Relaxed crystal structures

CuSc2O4 (P4/mmm), relaxed in r2SCAN:
{"group": "P4/mmm", "cell": {"a": 4.301, "c": 4.152}, "sites": [["Cu", "1a", 0, 0, 0], ["Sc", "2e", 0, 0.5, 0.5], ["O", "1b", 0, 0, 0.5], ["O", "1d", 0.5, 0.5, 0.5], ["O", "2f", 0, 0.5, 0]]}

CuSc2O4 (I41/amd), relaxed in r2SCAN:
{"group": "I4_1/amd", "origin": 2, "cell": {"a": 6.295, "c": 8.315}, "sites": [["Cu", "4a", 0, 0.75, 0.125], ["Sc", "8d", 0, 0, 0.5], ["O", "16h", 0, 0.4737, 0.2484]]}

CuSc2O4 (P21/c), relaxed in r2SCAN:
{"group": "P2_1/n", "cell": {"a": 3.186, "b": 9.415, "c": 5.187, "beta": 91.22}, "sites": [["Cu", "2c", 0.5, 0, 0.5], ["Sc", "4e", 0.7812, 0.1494, 0.0433], ["O", "4e", 0.7319, 0.9314, 0.183], ["O", "4e", 0.2966, 0.172, 0.311]]}

CuSc2O4 (P-1), relaxed in r2SCAN:
{"group": "P-1", "cell": {"a": 3.178, "b": 5.374, "c": 5.265, "alpha": 111.28, "beta": 86.6, "gamma": 87.54}, "sites": [["Cu", "1b", 0, 0, 0.5], ["Sc", "2i", 0.7478, 0.7279, -0.0629], ["O", "2i", 0.7426, 0.135, 0.2373], ["O", "2i", 0.2152, 0.6819, 0.1903]]}

CuSc2O4 (P212121), relaxed in r2SCAN:
{"group": "P2_12_12_1", "cell": {"a": 9.034, "b": 3.2, "c": 11.077}, "sites": [["Cu", "4a", 0.7773, 0.6402, 0.9045], ["Sc", "4a", 0.4256, 0.2129, 0.358], ["Sc", "4a", 0.4258, 0.2458, 0.8668], ["O", "4a", 0.2176, 0.243, 0.4213], ["O", "4a", 0.1296, 0.2724, 0.744], ["O", "4a", 0.4724, 0.1999, 0.0493], ["O", "4a", 0.422, 0.2335, 0.6661]]}

CuSc2O4 (P21/m), relaxed in r2SCAN:
{"group": "P2_1/m", "cell": {"a": 5.646, "b": 3.517, "c": 8.533, "beta": 102.34}, "sites": [["Sc", "2e", 0.2477, 0.25, 0.0026], ["Cu", "2e", 0.0114, 0.25, 0.3526], ["Sc", "2e", 0.5517, 0.75, 0.357], ["O", "2e", 0.95, 0.25, 0.117], ["O", "2e", 0.4562, 0.75, 0.1137], ["O", "2e", 0.3995, 0.25, 0.3835], ["O", "2e", 0.914, 0.75, 0.3886]]}

CuSc2O4 (P21/c), relaxed in r2SCAN:
{"group": "P2_1/c", "cell": {"a": 3.173, "b": 9.873, "c": 10.25, "beta": 92.62}, "sites": [["Cu", "4e", 0.3815, 0.941, 0.1224], ["Sc", "4e", 0.2832, 0.5869, 0.1071], ["Sc", "4e", 0.1502, 0.2234, 0.1535], ["O", "4e", 0.3837, 0.8803, 0.9452], ["O", "4e", 0.3233, 0.7699, 0.2141], ["O", "4e", 0.1975, 0.0422, 0.269], ["O", "4e", 0.2362, 0.3847, 0.0286]]}

CuSc2O4 (P2/c), relaxed in r2SCAN:
{"group": "P2/c", "cell": {"a": 6.271, "b": 5.398, "c": 5.728, "beta": 113.04}, "sites": [["Cu", "2b", 0.5, 0.5, 0], ["Sc", "4g", 0.1357, 0.2493, 0.0908], ["O", "2e", 0, 0.9537, 0.25], ["O", "4g", 0.1899, 0.5876, 0.9539], ["O", "2f", 0.5, 0.2475, 0.25]]}

CuSc2O4 (P21/c), relaxed in r2SCAN:
{"group": "P2_1/c", "cell": {"a": 10.696, "b": 3.19, "c": 10.402, "beta": 119.06}, "sites": [["Cu", "2a", 0, 0, 0], ["Cu", "2b", 0.5, 0, 0], ["Sc", "4e", 0.1502, 0.74, 0.8475], ["Sc", "4e", 0.6497, 0.7234, 0.3027], ["O", "4e", 0.9315, 0.7638, 0.8067], ["O", "4e", 0.1707, 0.2278, 0.9915], ["O", "4e", 0.4317, 0.7409, 0.1237], ["O", "4e", 0.6711, 0.2149, 0.1801]]}

CuSc2O4 (P21/c), relaxed in r2SCAN:
{"group": "P2_1/c", "cell": {"a": 3.184, "b": 10.682, "c": 9.497, "beta": 91.83}, "sites": [["Cu", "4e", 0.6504, 0.6712, 0.7397], ["Sc", "4e", 0.2269, 0.0895, 0.3904], ["Sc", "4e", 0.2463, 0.6261, 0.458], ["O", "4e", 0.2636, 0.1673, 0.1776], ["O", "4e", 0.2692, 0.4558, 0.1122], ["O", "4e", 0.2888, 0.7822, 0.5868], ["O", "4e", 0.2447, 0.4375, 0.4097]]}

CuSc2O4 (P21/c), relaxed in r2SCAN:
{"group": "P2_1/c", "cell": {"a": 3.183, "b": 10.283, "c": 10.117, "beta": 102.92}, "sites": [["Cu", "4e", 0.0747, 0.1228, 0.4412], ["Sc", "4e", 0.1612, 0.6058, 0.4113], ["Sc", "4e", 0.4987, 0.1537, 0.7232], ["O", "4e", 0.0135, 0.2152, 0.2705], ["O", "4e", 0.0426, 0.5534, 0.8793], ["O", "4e", 0.317, 0.229, 0.0435], ["O", "4e", 0.3452, 0.5287, 0.6148]]}

CuSc2O4 (C2/c), relaxed in r2SCAN:
{"group": "C2/c", "cell": {"a": 8.294, "b": 8.293, "c": 10.759, "beta": 112.61}, "sites": [["Cu", "8f", 0.1881, 0.1241, 0.375], ["Sc", "8f", 0.0607, 0.1268, 0.6247], ["Sc", "8f", 0.0635, 0.3757, 0.1254], ["O", "8f", 0.0271, 0.1243, 0.0906], ["O", "8f", 0.0627, 0.3758, 0.5907], ["O", "8f", 0.1709, 0.108, 0.8406], ["O", "8f", 0.1709, 0.3565, 0.3406]]}

CuSc2O4 (P21/c), relaxed in r2SCAN+rVV10:
{"group": "P2_1/c", "cell": {"a": 3.182, "b": 5.194, "c": 9.342, "beta": 92.36}, "sites": [["Cu", "2d", 0.5, 0.5, 0], ["Sc", "4e", 0.2343, 0.0455, 0.1504], ["O", "4e", 0.2616, 0.1814, 0.9296], ["O", "4e", 0.7274, 0.3129, 0.171]]}

CuSc2O4 (C2/c), relaxed in r2SCAN+rVV10:
{"group": "C2/c", "cell": {"a": 8.282, "b": 8.282, "c": 10.693, "beta": 112.73}, "sites": [["Cu", "8f", 0.1882, 0.1241, 0.375], ["Sc", "8f", 0.0604, 0.127, 0.6246], ["Sc", "8f", 0.0636, 0.3758, 0.1254], ["O", "8f", 0.0281, 0.1243, 0.0916], ["O", "8f", 0.0626, 0.3757, 0.5915], ["O", "8f", 0.1713, 0.1084, 0.8415], ["O", "8f", 0.1715, 0.357, 0.3417]]}
